Relaxed surfaces of Sb2InSe4 (R-3m)

Miller indices refer to the conventional cell with roughly a = 4.1 Å, c = 38.4 Å. A slab's termination, or an adsorbate's site, needn't be the most stable one. Unless it was free, the lattice is the bulk crystal's, which may come from another functional.

A (0001) slab with CO2H added as an adsorbate (1 C, 1 H, 3 In, 2 O, 6 Sb and 12 Se atoms), relaxed in r2SCAN+rVV10 with the first 15 atoms held:
25
Lattice="0 7.0419 0 -6.0985 3.521 0 0 0 24.5025" pbc="T T F"
Se 0 0 5.93
Se -2.033 3.521 5.93
Se -4.066 7.042 5.93
Sb -4.066 2.347 7.429
Sb 0 2.347 7.429
Sb -2.033 5.868 7.429
Se -2.033 1.174 9.333
Se -4.066 4.695 9.333
Se 0 4.695 9.333
In 0 0 11.001
In -2.033 3.521 11.001
In -4.066 7.042 11.001
Se -4.066 2.347 12.67
Se 0 2.347 12.67
Se -2.033 5.868 12.67
Sb -2.009 1.167 14.526
Sb -6.076 8.216 14.523
Sb -4.065 4.69 15.727
Se -1.622 3.272 16.193
Se -0.352 6.831 16.201
Se -4.07 7.491 16.199
C -3.955 4.615 17.981
O -2.962 5.413 18.418
O -4.632 3.937 18.701
H -2.905 5.313 19.385

A (0001) slab (3 In, 6 Sb and 12 Se atoms), relaxed in r2SCAN+rVV10 with the first 15 atoms held:
21
Lattice="0 7.0419 0 -6.0985 3.521 0 0 0 24.5025" pbc="T T F"
Se 0 0 5.93
Se -2.033 3.521 5.93
Se -4.066 7.042 5.93
Sb -4.066 2.347 7.429
Sb 0 2.347 7.429
Sb -2.033 5.868 7.429
Se -2.033 1.174 9.333
Se -4.066 4.695 9.333
Se 0 4.695 9.333
In 0 0 11.001
In -2.033 3.521 11.001
In -4.066 7.042 11.001
Se -4.066 2.347 12.67
Se 0 2.347 12.67
Se -2.033 5.868 12.67
Sb -2.033 1.175 14.575
Sb -4.066 4.695 14.574
Sb 0 4.695 14.575
Se -0.001 0.001 16.078
Se -2.035 3.522 16.077
Se -4.067 7.041 16.077
